Relaxed structures: P4/nmm LaOF(100) on F-43m InP(110)

1 cell of LaOF(100) on 1 of InP(110), with [010] along [1-10]; the film is strained by +2.5% and +1.5% in the plane and −1.6% along its normal. The learned potential PET-MAD placed the film on the substrate, for up to three pairs of terminations. DFT then relaxed up to 6 Å on each side of the interface, with the rest of the substrate held and the rest of the film rigid, and the same atoms of each slab alone.

The interface (9 F, 11 In, 9 La, 9 O and 11 P atoms), relaxed in r2SCAN+rVV10:
49
Lattice="4.162 0 0 0 5.886 0 0 0 53.76" pbc="T T F"
P 2.079 4.235 7.407
In 4.16 5.468 8.068
In 2.084 2.93 9.628
P 0.002 1.466 9.728
P 2.082 4.383 11.761
In 0.002 5.865 11.822
P 0 1.472 13.868
In 2.081 2.943 13.868
In 0 0 15.949
P 2.081 4.415 15.949
P 0 1.472 18.03
In 2.081 2.943 18.03
In 0 0 20.111
P 2.081 4.415 20.111
P 0 1.472 22.192
In 2.081 2.943 22.192
In 4.158 0.012 24.287
P 2.077 4.423 24.26
In 2.074 2.96 26.337
P 4.155 1.475 26.388
In 4.152 5.664 28.308
P 2.071 4.301 28.485
O 4.15 0.736 30.247
La 2.067 2.023 30.532
F 4.149 3.323 30.961
O 2.067 0.678 32.39
La 4.148 5.297 32.376
F 2.067 3.668 32.528
O 4.148 0.709 34.401
La 2.067 1.957 34.433
F 4.147 3.635 34.43
O 2.067 0.649 36.411
F 2.065 3.624 36.412
La 4.147 5.296 36.41
O 4.147 0.689 38.408
La 2.067 1.928 38.408
F 4.147 3.599 38.407
O 2.067 0.649 40.404
F 2.065 3.624 40.404
La 4.147 5.296 40.403
O 4.146 0.708 42.404
La 2.065 1.947 42.362
F 4.147 3.625 42.409
O 2.066 0.71 44.417
F 2.068 3.639 44.402
La 4.147 5.347 44.497
O 4.144 0.902 46.34
La 2.065 2.007 46.276
F 4.149 3.651 46.322

The strained slab of P4/nmm LaOF(100) alone (9 F, 9 La and 9 O atoms), relaxed in r2SCAN+rVV10:
27
Lattice="4.162 0 0 0 5.886 0 0 0 30.24" pbc="T T F"
O 4.143 0.908 7.181
F 4.144 3.639 7.228
La 2.061 2.02 7.301
La 4.143 5.351 9.03
O 2.062 0.704 9.119
F 2.062 3.648 9.147
O 4.143 0.729 11.126
F 4.143 3.642 11.124
La 2.062 1.967 11.162
O 2.062 0.656 13.123
F 2.06 3.631 13.124
La 4.142 5.303 13.123
O 4.142 0.696 15.121
La 2.062 1.935 15.12
F 4.142 3.607 15.119
O 2.062 0.656 17.116
F 2.06 3.631 17.117
La 4.142 5.303 17.116
O 4.142 0.715 19.117
La 2.061 1.954 19.074
F 4.143 3.632 19.121
O 2.062 0.717 21.13
F 2.063 3.646 21.114
La 4.142 5.354 21.21
La 2.061 2.014 22.989
F 4.144 3.658 23.035
O 4.14 0.909 23.053
